Relaxed structures from a DFT study of the reaction SiH4(g) + Cl* → SiH3* + HCl(g) (exchange with a surface group; the two bonds swap partners) at a surface Si atom that is rebonded to a step on Cl-covered Si(001)-2×1 with rebonded SB steps

They can include metastable forms and reference structures, such as a clean host or a free molecule. Learned potentials proposed many of the starting structures, and made any amorphous part.

A slab (Cl28H68Si205), relaxed in r2SCAN+rVV10 with the first 128 atoms held:
301
Lattice="15.3748 0 0 0 30.7495 0 0 0 25" pbc="T T F"
H 1.922 0.789 6
H 5.766 0.789 6
H 9.609 0.789 6
H 13.453 0.789 6
H 1.922 3.055 6
H 5.766 3.055 6
H 9.609 3.055 6
H 13.453 3.055 6
H 1.922 4.633 6
H 5.766 4.633 6
H 9.609 4.633 6
H 13.453 4.633 6
H 1.922 6.899 6
H 5.766 6.899 6
H 9.609 6.899 6
H 13.453 6.899 6
H 1.922 8.476 6
H 5.766 8.476 6
H 9.609 8.476 6
H 13.453 8.476 6
H 1.922 10.742 6
H 5.766 10.742 6
H 9.609 10.742 6
H 13.453 10.742 6
H 1.922 12.32 6
H 5.766 12.32 6
H 9.609 12.32 6
H 13.453 12.32 6
H 1.922 14.586 6
H 5.766 14.586 6
H 9.609 14.586 6
H 13.453 14.586 6
H 1.922 16.164 6
H 5.766 16.164 6
H 9.609 16.164 6
H 13.453 16.164 6
H 1.922 18.43 6
H 5.766 18.43 6
H 9.609 18.43 6
H 13.453 18.43 6
H 1.922 20.007 6
H 5.766 20.007 6
H 9.609 20.007 6
H 13.453 20.007 6
H 1.922 22.273 6
H 5.766 22.273 6
H 9.609 22.273 6
H 13.453 22.273 6
H 1.922 23.851 6
H 5.766 23.851 6
H 9.609 23.851 6
H 13.453 23.851 6
H 1.922 26.117 6
H 5.766 26.117 6
H 9.609 26.117 6
H 13.453 26.117 6
H 1.922 27.695 6
H 5.766 27.695 6
H 9.609 27.695 6
H 13.453 27.695 6
H 1.922 29.961 6
H 5.766 29.961 6
H 9.609 29.961 6
H 13.453 29.961 6
Si 1.922 1.922 6.968
Si 5.766 1.922 6.968
Si 9.609 1.922 6.968
Si 13.453 1.922 6.968
Si 1.922 5.766 6.968
Si 5.766 5.766 6.968
Si 9.609 5.766 6.968
Si 13.453 5.766 6.968
Si 1.922 9.609 6.968
Si 5.766 9.609 6.968
Si 9.609 9.609 6.968
Si 13.453 9.609 6.968
Si 1.922 13.453 6.968
Si 5.766 13.453 6.968
Si 9.609 13.453 6.968
Si 13.453 13.453 6.968
Si 1.922 17.297 6.968
Si 5.766 17.297 6.968
Si 9.609 17.297 6.968
Si 13.453 17.297 6.968
Si 1.922 21.14 6.968
Si 5.766 21.14 6.968
Si 9.609 21.14 6.968
Si 13.453 21.14 6.968
Si 1.922 24.984 6.968
Si 5.766 24.984 6.968
Si 9.609 24.984 6.968
Si 13.453 24.984 6.968
Si 1.922 28.828 6.968
Si 5.766 28.828 6.968
Si 9.609 28.828 6.968
Si 13.453 28.828 6.968
Si 0 1.922 8.327
Si 3.844 1.922 8.327
Si 7.687 1.922 8.327
Si 11.531 1.922 8.327
Si 0 5.766 8.327
Si 3.844 5.766 8.327
Si 7.687 5.766 8.327
Si 11.531 5.766 8.327
Si 0 9.609 8.327
Si 3.844 9.609 8.327
Si 7.687 9.609 8.327
Si 11.531 9.609 8.327
Si 0 13.453 8.327
Si 3.844 13.453 8.327
Si 7.687 13.453 8.327
Si 11.531 13.453 8.327
Si 0 17.297 8.327
Si 3.844 17.297 8.327
Si 7.687 17.297 8.327
Si 11.531 17.297 8.327
Si 0 21.14 8.327
Si 3.844 21.14 8.327
Si 7.687 21.14 8.327
Si 11.531 21.14 8.327
Si 0 24.984 8.327
Si 3.844 24.984 8.327
Si 7.687 24.984 8.327
Si 11.531 24.984 8.327
Si 0 28.828 8.327
Si 3.844 28.828 8.327
Si 7.687 28.828 8.327
Si 11.531 28.828 8.327
Si 0 3.844 9.632
Si 3.844 3.844 9.632
Si 7.687 3.844 9.632
Si 11.531 3.844 9.632
Si 3.861 11.529 9.619
Si 7.671 11.529 9.619
Si 11.548 11.529 9.619
Si 15.36 11.53 9.619
Si 3.86 26.909 9.619
Si 7.671 26.909 9.619
Si 11.547 26.909 9.619
Si 15.358 26.909 9.619
Si 3.869 15.38 9.671
Si 7.661 15.38 9.672
Si 11.554 15.38 9.67
Si 15.353 15.38 9.671
Si 3.876 19.219 9.708
Si 7.655 19.219 9.708
Si 11.563 19.219 9.708
Si 15.341 19.219 9.707
Si 3.868 23.056 9.669
Si 7.663 23.056 9.669
Si 11.555 23.056 9.669
Si 15.35 23.056 9.669
Si 3.846 7.719 9.788
Si 7.686 7.718 9.788
Si 11.534 7.719 9.788
Si 15.372 7.718 9.788
Si 3.846 30.718 9.789
Si 7.686 30.718 9.789
Si 11.533 30.718 9.789
Si 15.373 30.717 9.789
Si 1.924 11.522 10.885
Si 9.61 11.518 10.885
Si 1.922 26.922 10.885
Si 9.609 26.921 10.885
Si 1.922 3.844 10.953
Si 5.766 3.843 10.954
Si 9.609 3.843 10.953
Si 13.453 3.844 10.954
Si 5.766 11.589 10.96
Si 13.454 11.587 10.957
Si 1.924 15.385 10.958
Si 9.608 15.387 10.956
Si 1.92 19.221 10.999
Si 9.609 19.219 11.002
Si 1.921 23.048 10.953
Si 9.609 23.048 10.954
Si 5.765 26.85 10.957
Si 13.453 26.85 10.957
Si 5.764 15.422 11.078
Si 13.453 15.43 11.07
Si 5.765 23.008 11.071
Si 13.453 23.008 11.071
Si 1.921 7.764 11.221
Si 5.766 7.781 11.232
Si 9.61 7.766 11.223
Si 13.453 7.784 11.234
Si 5.766 19.219 11.165
Si 13.452 19.22 11.166
Si 1.922 30.67 11.224
Si 5.766 30.652 11.234
Si 9.609 30.67 11.225
Si 13.453 30.653 11.234
Si 1.933 13.416 12.201
Si 9.605 13.417 12.191
Si 1.921 25.019 12.186
Si 9.609 25.019 12.186
Si 13.454 13.475 12.341
Si 1.918 17.279 12.302
Si 9.609 17.276 12.307
Si 1.921 21.162 12.307
Si 9.609 21.161 12.308
Si 5.765 24.962 12.341
Si 13.453 24.962 12.342
Si 1.921 1.991 12.424
Si 5.766 1.985 12.422
Si 9.609 1.991 12.424
Si 13.453 1.986 12.423
Si 1.922 5.696 12.425
Si 5.765 5.701 12.423
Si 9.609 5.696 12.424
Si 13.453 5.702 12.422
Si 5.762 13.469 12.359
Si 1.917 9.845 12.512
Si 9.612 9.845 12.519
Si 5.77 9.87 12.54
Si 13.454 9.873 12.547
Si 5.767 17.274 12.544
Si 13.452 17.276 12.545
Si 5.765 21.162 12.546
Si 13.452 21.163 12.547
Si 1.922 28.592 12.524
Si 5.766 28.563 12.547
Si 9.609 28.591 12.524
Si 13.453 28.563 12.547
Si -0.001 2.63 13.632
Si 3.845 2.628 13.631
Si 7.686 2.63 13.632
Si 11.532 2.631 13.632
Si -0.001 5.057 13.632
Si 3.845 5.054 13.633
Si 7.686 5.057 13.632
Si 11.533 5.057 13.632
Si 0.052 13.131 13.583
Si 3.795 13.119 13.617
Si 7.739 13.125 13.597
Si 11.48 13.131 13.582
Si 0.052 25.306 13.583
Si 3.792 25.306 13.582
Si 7.739 25.305 13.583
Si 11.479 25.306 13.583
Si 0.021 10.628 13.734
Si 3.823 10.6 13.726
Si 7.71 10.617 13.734
Si 11.513 10.628 13.734
Si 0.019 27.809 13.735
Si 3.824 27.809 13.735
Si 7.706 27.809 13.735
Si 11.512 27.809 13.735
Si 0.103 17.183 13.799
Si 3.737 17.187 13.789
Si 7.792 17.18 13.799
Si 11.427 17.181 13.8
Si 0.104 21.257 13.8
Si 3.739 21.258 13.799
Si 7.791 21.256 13.801
Si 11.426 21.257 13.801
Si 0.697 15.068 14.903
Si 3.136 15.085 14.902
Si 8.394 15.069 14.906
Si 10.834 15.066 14.902
Si 0.702 23.372 14.904
Si 3.142 23.372 14.903
Si 8.388 23.371 14.904
Si 10.829 23.371 14.904
Si 0.705 19.219 14.977
Si 3.138 19.22 14.975
Si 8.392 19.218 14.977
Si 10.825 19.218 14.978
Cl 0 1.915 15.565
Cl 3.844 1.91 15.563
Cl 7.687 1.915 15.565
Cl 11.531 1.914 15.565
Cl 0 5.774 15.565
Cl 3.844 5.76 15.569
Cl 7.687 5.772 15.565
Cl 11.531 5.774 15.564
Cl 3.805 9.788 15.626
Cl 0.024 9.937 15.679
Cl 7.724 9.887 15.663
Cl 11.515 9.935 15.679
Cl 0.018 28.502 15.679
Cl 3.826 28.501 15.679
Cl 7.705 28.501 15.68
Cl 11.513 28.502 15.679
H 5.599 12.496 16.314
Cl 0.04 15.093 16.857
Cl 7.752 15.122 16.865
Cl 11.495 15.092 16.855
Cl 3.779 15.228 16.86
Cl 0.035 19.218 16.927
Cl 3.811 19.225 16.924
Cl 7.722 19.218 16.927
Cl 11.495 19.218 16.928
Cl 0.043 23.346 16.858
Cl 3.802 23.346 16.857
Cl 7.729 23.346 16.858
Cl 11.488 23.346 16.858
Si 5.227 12.184 17.722
H 3.752 12.137 17.837
H 5.801 10.871 18.096
H 5.768 13.238 18.611

A slab (Cl28H68Si205), relaxed in r2SCAN+rVV10 with the first 128 atoms held:
301
Lattice="15.3748 0 0 0 30.7495 0 0 0 25" pbc="T T F"
H 1.922 0.789 6
H 5.766 0.789 6
H 9.609 0.789 6
H 13.453 0.789 6
H 1.922 3.055 6
H 5.766 3.055 6
H 9.609 3.055 6
H 13.453 3.055 6
H 1.922 4.633 6
H 5.766 4.633 6
H 9.609 4.633 6
H 13.453 4.633 6
H 1.922 6.899 6
H 5.766 6.899 6
H 9.609 6.899 6
H 13.453 6.899 6
H 1.922 8.476 6
H 5.766 8.476 6
H 9.609 8.476 6
H 13.453 8.476 6
H 1.922 10.742 6
H 5.766 10.742 6
H 9.609 10.742 6
H 13.453 10.742 6
H 1.922 12.32 6
H 5.766 12.32 6
H 9.609 12.32 6
H 13.453 12.32 6
H 1.922 14.586 6
H 5.766 14.586 6
H 9.609 14.586 6
H 13.453 14.586 6
H 1.922 16.164 6
H 5.766 16.164 6
H 9.609 16.164 6
H 13.453 16.164 6
H 1.922 18.43 6
H 5.766 18.43 6
H 9.609 18.43 6
H 13.453 18.43 6
H 1.922 20.007 6
H 5.766 20.007 6
H 9.609 20.007 6
H 13.453 20.007 6
H 1.922 22.273 6
H 5.766 22.273 6
H 9.609 22.273 6
H 13.453 22.273 6
H 1.922 23.851 6
H 5.766 23.851 6
H 9.609 23.851 6
H 13.453 23.851 6
H 1.922 26.117 6
H 5.766 26.117 6
H 9.609 26.117 6
H 13.453 26.117 6
H 1.922 27.695 6
H 5.766 27.695 6
H 9.609 27.695 6
H 13.453 27.695 6
H 1.922 29.961 6
H 5.766 29.961 6
H 9.609 29.961 6
H 13.453 29.961 6
Si 1.922 1.922 6.968
Si 5.766 1.922 6.968
Si 9.609 1.922 6.968
Si 13.453 1.922 6.968
Si 1.922 5.766 6.968
Si 5.766 5.766 6.968
Si 9.609 5.766 6.968
Si 13.453 5.766 6.968
Si 1.922 9.609 6.968
Si 5.766 9.609 6.968
Si 9.609 9.609 6.968
Si 13.453 9.609 6.968
Si 1.922 13.453 6.968
Si 5.766 13.453 6.968
Si 9.609 13.453 6.968
Si 13.453 13.453 6.968
Si 1.922 17.297 6.968
Si 5.766 17.297 6.968
Si 9.609 17.297 6.968
Si 13.453 17.297 6.968
Si 1.922 21.14 6.968
Si 5.766 21.14 6.968
Si 9.609 21.14 6.968
Si 13.453 21.14 6.968
Si 1.922 24.984 6.968
Si 5.766 24.984 6.968
Si 9.609 24.984 6.968
Si 13.453 24.984 6.968
Si 1.922 28.828 6.968
Si 5.766 28.828 6.968
Si 9.609 28.828 6.968
Si 13.453 28.828 6.968
Si 0 1.922 8.327
Si 3.844 1.922 8.327
Si 7.687 1.922 8.327
Si 11.531 1.922 8.327
Si 0 5.766 8.327
Si 3.844 5.766 8.327
Si 7.687 5.766 8.327
Si 11.531 5.766 8.327
Si 0 9.609 8.327
Si 3.844 9.609 8.327
Si 7.687 9.609 8.327
Si 11.531 9.609 8.327
Si 0 13.453 8.327
Si 3.844 13.453 8.327
Si 7.687 13.453 8.327
Si 11.531 13.453 8.327
Si 0 17.297 8.327
Si 3.844 17.297 8.327
Si 7.687 17.297 8.327
Si 11.531 17.297 8.327
Si 0 21.14 8.327
Si 3.844 21.14 8.327
Si 7.687 21.14 8.327
Si 11.531 21.14 8.327
Si 0 24.984 8.327
Si 3.844 24.984 8.327
Si 7.687 24.984 8.327
Si 11.531 24.984 8.327
Si 0 28.828 8.327
Si 3.844 28.828 8.327
Si 7.687 28.828 8.327
Si 11.531 28.828 8.327
Si 0 3.844 9.632
Si 3.844 3.844 9.632
Si 7.688 3.844 9.633
Si 11.531 3.844 9.633
Si 3.86 11.529 9.619
Si 7.672 11.529 9.619
Si 11.546 11.529 9.62
Si 15.359 11.528 9.619
Si 3.86 26.909 9.619
Si 7.671 26.909 9.619
Si 11.547 26.909 9.619
Si 15.359 26.909 9.619
Si 3.869 15.38 9.671
Si 7.664 15.38 9.671
Si 11.554 15.38 9.672
Si 15.349 15.381 9.67
Si 3.876 19.219 9.708
Si 7.655 19.219 9.707
Si 11.565 19.219 9.707
Si 15.343 19.219 9.709
Si 3.868 23.056 9.669
Si 7.663 23.056 9.669
Si 11.556 23.056 9.669
Si 15.351 23.056 9.669
Si -0.001 7.719 9.788
Si 3.845 7.719 9.788
Si 7.685 7.719 9.788
Si 11.534 7.719 9.788
Si 3.846 30.718 9.789
Si 7.686 30.718 9.789
Si 11.533 30.718 9.789
Si 15.373 30.718 9.789
Si 1.922 11.516 10.885
Si 9.609 11.521 10.888
Si 1.922 26.921 10.885
Si 9.609 26.921 10.885
Si 1.922 3.843 10.953
Si 5.766 3.844 10.954
Si 9.61 3.843 10.954
Si 13.453 3.843 10.954
Si 5.766 11.59 10.956
Si 13.453 11.589 10.957
Si 1.922 15.389 10.954
Si 9.608 15.384 10.961
Si 1.922 19.218 11.004
Si 9.611 19.222 10.998
Si 1.922 23.047 10.954
Si 9.61 23.048 10.953
Si 5.766 26.85 10.957
Si 13.453 26.85 10.958
Si 5.767 15.426 11.074
Si 13.452 15.428 11.073
Si 5.766 23.007 11.071
Si 13.453 23.007 11.071
Si 1.922 7.767 11.225
Si 5.765 7.782 11.232
Si 9.61 7.765 11.222
Si 13.454 7.783 11.233
Si 5.765 19.219 11.166
Si 13.454 19.218 11.167
Si 1.922 30.67 11.225
Si 5.765 30.653 11.234
Si 9.61 30.67 11.225
Si 13.453 30.653 11.235
Si 1.921 13.418 12.186
Si 9.604 13.415 12.206
Si 1.922 25.019 12.187
Si 9.609 25.019 12.186
Si 5.771 13.473 12.349
Si 13.449 13.475 12.346
Si 1.922 17.275 12.31
Si 9.612 17.28 12.301
Si 1.923 21.161 12.309
Si 9.61 21.162 12.308
Si 5.766 24.962 12.341
Si 13.453 24.961 12.341
Si 1.922 1.991 12.425
Si 5.766 1.985 12.422
Si 9.61 1.99 12.424
Si 13.453 1.985 12.423
Si 1.922 5.696 12.424
Si 5.766 5.702 12.423
Si 9.609 5.696 12.425
Si 13.453 5.702 12.423
Si 1.922 9.846 12.524
Si 9.612 9.843 12.516
Si 5.762 9.873 12.538
Si 13.456 9.874 12.542
Si 5.765 17.275 12.544
Si 13.454 17.275 12.547
Si 5.766 21.162 12.547
Si 13.454 21.162 12.547
Si 1.922 28.591 12.525
Si 5.765 28.563 12.548
Si 9.61 28.591 12.524
Si 13.453 28.563 12.548
Si -0.001 2.63 13.633
Si 3.845 2.63 13.632
Si 7.686 2.629 13.632
Si 11.533 2.631 13.633
Si -0.001 5.057 13.632
Si 3.845 5.057 13.633
Si 7.686 5.055 13.633
Si 11.533 5.057 13.633
Si 0.051 13.133 13.583
Si 3.792 13.132 13.581
Si 7.734 13.122 13.612
Si 11.48 13.127 13.599
Si 0.052 25.304 13.583
Si 3.793 25.305 13.583
Si 7.739 25.305 13.583
Si 11.48 25.305 13.583
Si 0.02 10.629 13.735
Si 3.826 10.629 13.734
Si 7.705 10.604 13.729
Si 11.515 10.619 13.733
Si 0.019 27.808 13.736
Si 3.825 27.808 13.736
Si 7.707 27.809 13.736
Si 11.512 27.808 13.736
Si 0.105 17.179 13.802
Si 3.741 17.179 13.802
Si 7.795 17.186 13.789
Si 11.425 17.182 13.797
Si 0.105 21.256 13.802
Si 3.741 21.256 13.802
Si 7.792 21.257 13.8
Si 11.428 21.257 13.801
Si 0.703 15.065 14.905
Si 3.144 15.064 14.905
Si 8.388 15.081 14.905
Si 10.831 15.072 14.909
Si 0.702 23.37 14.905
Si 3.143 23.371 14.905
Si 8.389 23.371 14.905
Si 10.83 23.371 14.905
Si 0.707 19.218 14.979
Si 3.14 19.218 14.979
Si 8.394 19.22 14.975
Si 10.826 19.219 14.977
Cl 0 1.915 15.566
Cl 3.845 1.914 15.565
Cl 7.687 1.914 15.565
Cl 11.532 1.918 15.567
Cl 0 5.775 15.564
Cl 3.845 5.775 15.565
Cl 7.687 5.761 15.57
Cl 11.53 5.77 15.567
Cl 7.692 9.808 15.636
Cl 0.018 9.939 15.68
Cl 3.834 9.942 15.681
Cl 11.528 9.887 15.662
Cl 0.017 28.498 15.681
Cl 3.826 28.497 15.682
Cl 7.705 28.498 15.681
Cl 11.513 28.498 15.681
H 9.473 12.467 16.428
Cl 0.051 15.09 16.862
Cl 3.8 15.086 16.86
Cl 11.515 15.148 16.854
Cl 7.708 15.218 16.851
Cl 0.035 19.219 16.929
Cl 3.813 19.216 16.928
Cl 7.719 19.223 16.924
Cl 11.498 19.219 16.926
Cl 0.046 23.345 16.86
Cl 3.8 23.346 16.86
Cl 7.732 23.344 16.859
Cl 11.488 23.346 16.859
Si 9.094 12.15 17.835
H 7.618 12.129 17.944
H 9.645 10.824 18.193
H 9.657 13.188 18.727

A slab (Cl27H67Si205), relaxed in r2SCAN+rVV10 with the first 128 atoms held:
299
Lattice="15.3748 0 0 0 30.7495 0 0 0 25" pbc="T T F"
H 1.922 0.789 6
H 5.766 0.789 6
H 9.609 0.789 6
H 13.453 0.789 6
H 1.922 3.055 6
H 5.766 3.055 6
H 9.609 3.055 6
H 13.453 3.055 6
H 1.922 4.633 6
H 5.766 4.633 6
H 9.609 4.633 6
H 13.453 4.633 6
H 1.922 6.899 6
H 5.766 6.899 6
H 9.609 6.899 6
H 13.453 6.899 6
H 1.922 8.476 6
H 5.766 8.476 6
H 9.609 8.476 6
H 13.453 8.476 6
H 1.922 10.742 6
H 5.766 10.742 6
H 9.609 10.742 6
H 13.453 10.742 6
H 1.922 12.32 6
H 5.766 12.32 6
H 9.609 12.32 6
H 13.453 12.32 6
H 1.922 14.586 6
H 5.766 14.586 6
H 9.609 14.586 6
H 13.453 14.586 6
H 1.922 16.164 6
H 5.766 16.164 6
H 9.609 16.164 6
H 13.453 16.164 6
H 1.922 18.43 6
H 5.766 18.43 6
H 9.609 18.43 6
H 13.453 18.43 6
H 1.922 20.007 6
H 5.766 20.007 6
H 9.609 20.007 6
H 13.453 20.007 6
H 1.922 22.273 6
H 5.766 22.273 6
H 9.609 22.273 6
H 13.453 22.273 6
H 1.922 23.851 6
H 5.766 23.851 6
H 9.609 23.851 6
H 13.453 23.851 6
H 1.922 26.117 6
H 5.766 26.117 6
H 9.609 26.117 6
H 13.453 26.117 6
H 1.922 27.695 6
H 5.766 27.695 6
H 9.609 27.695 6
H 13.453 27.695 6
H 1.922 29.961 6
H 5.766 29.961 6
H 9.609 29.961 6
H 13.453 29.961 6
Si 1.922 1.922 6.968
Si 5.766 1.922 6.968
Si 9.609 1.922 6.968
Si 13.453 1.922 6.968
Si 1.922 5.766 6.968
Si 5.766 5.766 6.968
Si 9.609 5.766 6.968
Si 13.453 5.766 6.968
Si 1.922 9.609 6.968
Si 5.766 9.609 6.968
Si 9.609 9.609 6.968
Si 13.453 9.609 6.968
Si 1.922 13.453 6.968
Si 5.766 13.453 6.968
Si 9.609 13.453 6.968
Si 13.453 13.453 6.968
Si 1.922 17.297 6.968
Si 5.766 17.297 6.968
Si 9.609 17.297 6.968
Si 13.453 17.297 6.968
Si 1.922 21.14 6.968
Si 5.766 21.14 6.968
Si 9.609 21.14 6.968
Si 13.453 21.14 6.968
Si 1.922 24.984 6.968
Si 5.766 24.984 6.968
Si 9.609 24.984 6.968
Si 13.453 24.984 6.968
Si 1.922 28.828 6.968
Si 5.766 28.828 6.968
Si 9.609 28.828 6.968
Si 13.453 28.828 6.968
Si 0 1.922 8.327
Si 3.844 1.922 8.327
Si 7.687 1.922 8.327
Si 11.531 1.922 8.327
Si 0 5.766 8.327
Si 3.844 5.766 8.327
Si 7.687 5.766 8.327
Si 11.531 5.766 8.327
Si 0 9.609 8.327
Si 3.844 9.609 8.327
Si 7.687 9.609 8.327
Si 11.531 9.609 8.327
Si 0 13.453 8.327
Si 3.844 13.453 8.327
Si 7.687 13.453 8.327
Si 11.531 13.453 8.327
Si 0 17.297 8.327
Si 3.844 17.297 8.327
Si 7.687 17.297 8.327
Si 11.531 17.297 8.327
Si 0 21.14 8.327
Si 3.844 21.14 8.327
Si 7.687 21.14 8.327
Si 11.531 21.14 8.327
Si 0 24.984 8.327
Si 3.844 24.984 8.327
Si 7.687 24.984 8.327
Si 11.531 24.984 8.327
Si 0 28.828 8.327
Si 3.844 28.828 8.327
Si 7.687 28.828 8.327
Si 11.531 28.828 8.327
Si 0 3.844 9.633
Si 3.843 3.844 9.632
Si 7.687 3.844 9.632
Si 11.53 3.844 9.633
Si 3.863 11.527 9.62
Si 7.67 11.528 9.621
Si 11.548 11.528 9.617
Si 15.359 11.529 9.616
Si 3.86 26.909 9.619
Si 7.671 26.909 9.619
Si 11.547 26.909 9.619
Si 15.358 26.909 9.619
Si 3.867 15.382 9.667
Si 7.663 15.381 9.67
Si 11.557 15.381 9.668
Si 15.35 15.381 9.67
Si 3.876 19.218 9.708
Si 7.655 19.218 9.708
Si 11.563 19.218 9.709
Si 15.342 19.218 9.709
Si 3.868 23.056 9.669
Si 7.663 23.056 9.669
Si 11.555 23.056 9.67
Si 15.35 23.056 9.669
Si 3.85 7.721 9.792
Si 7.685 7.72 9.791
Si 11.53 7.721 9.791
Si 15.373 7.718 9.787
Si 3.845 30.717 9.789
Si 7.686 30.717 9.789
Si 11.533 30.717 9.789
Si 15.373 30.717 9.789
Si 1.922 11.517 10.88
Si 9.611 11.514 10.881
Si 1.922 26.921 10.885
Si 9.609 26.921 10.885
Si 1.922 3.843 10.954
Si 5.765 3.843 10.954
Si 9.608 3.845 10.954
Si 13.452 3.844 10.954
Si 5.765 11.579 10.965
Si 13.454 11.589 10.953
Si 1.922 15.388 10.954
Si 9.612 15.39 10.951
Si 1.922 19.218 11.003
Si 9.609 19.217 11.003
Si 1.922 23.047 10.954
Si 9.609 23.047 10.954
Si 5.766 26.849 10.957
Si 13.453 26.85 10.957
Si 5.763 15.43 11.068
Si 13.453 15.428 11.072
Si 5.765 23.007 11.071
Si 13.453 23.007 11.071
Si 1.922 7.765 11.222
Si 5.77 7.791 11.244
Si 9.605 7.774 11.231
Si 13.453 7.783 11.231
Si 5.765 19.217 11.167
Si 13.452 19.217 11.168
Si 1.921 30.67 11.224
Si 5.765 30.652 11.233
Si 9.609 30.669 11.224
Si 13.453 30.652 11.235
Si 1.923 13.416 12.186
Si 9.618 13.417 12.178
Si 1.922 25.018 12.186
Si 9.609 25.019 12.186
Si 5.759 13.475 12.334
Si 13.452 13.473 12.342
Si 1.922 17.275 12.309
Si 9.609 17.275 12.309
Si 1.921 21.16 12.309
Si 9.609 21.16 12.309
Si 5.765 24.961 12.342
Si 13.453 24.961 12.341
Si 1.922 1.99 12.425
Si 5.765 1.983 12.422
Si 9.61 1.991 12.424
Si 13.453 1.986 12.423
Si 1.922 5.697 12.425
Si 5.765 5.703 12.422
Si 9.607 5.699 12.425
Si 13.452 5.702 12.423
Si 1.92 9.845 12.514
Si 9.593 9.858 12.531
Si 13.457 9.873 12.537
Si 5.765 17.273 12.546
Si 13.452 17.273 12.547
Si 5.765 21.161 12.547
Si 13.452 21.161 12.547
Si 1.922 28.59 12.524
Si 5.766 28.562 12.547
Si 9.609 28.591 12.524
Si 13.453 28.563 12.547
Si 5.786 9.879 12.574
Si -0.001 2.63 13.632
Si 3.845 2.628 13.634
Si 7.686 2.625 13.632
Si 11.532 2.63 13.632
Si -0.001 5.057 13.632
Si 3.846 5.055 13.632
Si 7.684 5.051 13.629
Si 11.531 5.056 13.631
Si 0.052 13.13 13.581
Si 3.792 13.127 13.585
Si 7.739 13.129 13.556
Si 11.48 13.125 13.585
Si 0.052 25.305 13.582
Si 3.792 25.305 13.583
Si 7.739 25.305 13.583
Si 11.479 25.304 13.583
Si 0.019 10.627 13.731
Si 3.821 10.618 13.728
Si 11.513 10.617 13.719
Si 0.019 27.808 13.735
Si 3.824 27.809 13.735
Si 7.706 27.808 13.735
Si 11.512 27.808 13.736
Si 7.716 10.639 13.795
Si 0.103 17.179 13.801
Si 3.74 17.179 13.801
Si 7.791 17.176 13.802
Si 11.426 17.177 13.802
Si 0.104 21.256 13.801
Si 3.739 21.256 13.801
Si 7.791 21.255 13.801
Si 11.426 21.255 13.802
Si 0.7 15.064 14.903
Si 3.141 15.063 14.904
Si 8.382 15.053 14.892
Si 10.823 15.06 14.903
Si 0.701 23.37 14.904
Si 3.142 23.37 14.904
Si 8.388 23.37 14.904
Si 10.829 23.37 14.904
Si 0.706 19.217 14.978
Si 3.138 19.217 14.978
Si 8.392 19.215 14.977
Si 10.824 19.216 14.978
Cl -0.001 1.916 15.566
Cl 3.845 1.91 15.565
Cl 7.687 1.91 15.565
Cl 11.532 1.914 15.565
Cl 0 5.772 15.566
Cl 3.844 5.768 15.567
Cl 7.68 5.754 15.569
Cl 11.526 5.77 15.566
Cl 0.01 9.933 15.675
Cl 3.773 9.894 15.665
Cl 11.525 9.872 15.651
Cl 0.019 28.5 15.68
Cl 3.827 28.503 15.679
Cl 7.704 28.502 15.679
Cl 11.512 28.5 15.68
Si 7.824 10.232 16.105
H 8.152 8.822 16.426
H 8.872 11.143 16.628
H 6.52 10.613 16.698
Cl 7.721 15.057 16.848
Cl 0.039 15.088 16.857
Cl 3.799 15.087 16.859
Cl 11.475 15.084 16.86
Cl 0.035 19.217 16.928
Cl 3.809 19.218 16.928
Cl 7.722 19.214 16.928
Cl 11.495 19.217 16.928
Cl 0.043 23.346 16.858
Cl 3.801 23.345 16.858
Cl 7.731 23.346 16.859
Cl 11.486 23.345 16.859
